Relaxed surfaces of NaNbTe2 (P63/mmc)

Miller indices refer to the conventional cell with roughly a = 3.7 Å, c = 16.6 Å. A slab's termination, or an adsorbate's site, needn't be the most stable one. Unless it was free, the lattice is the bulk crystal's, which may come from another functional.

A (0001) slab (4 Na, 4 Nb and 8 Te atoms), relaxed in r2SCAN+rVV10:
16
Lattice="3.7927 0 0 0 6.5691 0 0 0 30.9319" pbc="T T F"
Na 0 0.009 7.679
Te 1.896 1.112 9.694
Te 0 4.361 9.658
Nb 0 2.203 11.429
Nb 1.896 5.46 11.423
Te 1.896 1.092 13.197
Te 0 4.382 13.203
Na 0 0.002 15.468
Na 1.896 3.282 15.464
Te 0 2.193 17.735
Te 1.896 5.472 17.729
Nb 1.896 1.081 19.503
Nb 0 4.393 19.509
Te 0 2.173 21.238
Te 1.896 5.493 21.274
Na 1.896 3.275 23.253

A (0001) slab (2 Na, 2 Nb and 4 Te atoms), relaxed in r2SCAN+rVV10 with the first 3 atoms held:
8
Lattice="3.7927 0 0 -1.8963 3.2846 0 0 0 28.6718" pbc="T T F"
Na 0 0 13.206
Te 1.896 1.095 15.466
Nb 0 2.19 17.234
Te 0 2.19 7.431
Nb 1.896 1.095 9.192
Te 0 2.19 10.969
Te 1.896 1.095 19.002
Na 0 0 21.304

A (10-14) slab (8 Na, 8 Nb and 16 Te atoms), relaxed in r2SCAN+rVV10 with the first 16 atoms held:
32
Lattice="3.7927 0 0 0 20.7896 0 0 0 26.3881" pbc="T T F"
Nb 1.896 16.3 11.073
Te 0 18.362 11.342
Te 1.896 13.546 11.653
Na 1.896 0.016 11.921
Na 1.896 10.411 11.921
Te 1.896 7.276 12.19
Te 0 2.46 12.501
Nb 1.896 4.522 12.77
Nb 0 14.224 13.618
Te 1.896 16.287 13.887
Te 0 11.471 14.198
Na 0 8.335 14.467
Na 0 18.73 14.467
Te 0 5.2 14.736
Te 1.896 0.384 15.047
Nb 0 2.446 15.315
Na 0 3.832 7.711
Te 0 6.809 7.695
Te 0 15.831 9.027
Na 0 12.953 9.163
Nb 1.896 7.989 9.375
Te 0 10.064 9.575
Te 1.896 4.024 9.985
Nb 0 6.056 10.463
Nb 1.896 12.69 15.925
Te 0 14.722 16.403
Te 1.896 8.682 16.813
Nb 0 10.757 17.013
Na 1.896 5.793 17.225
Te 1.896 2.915 17.361
Te 1.896 11.937 18.693
Na 1.896 14.915 18.678
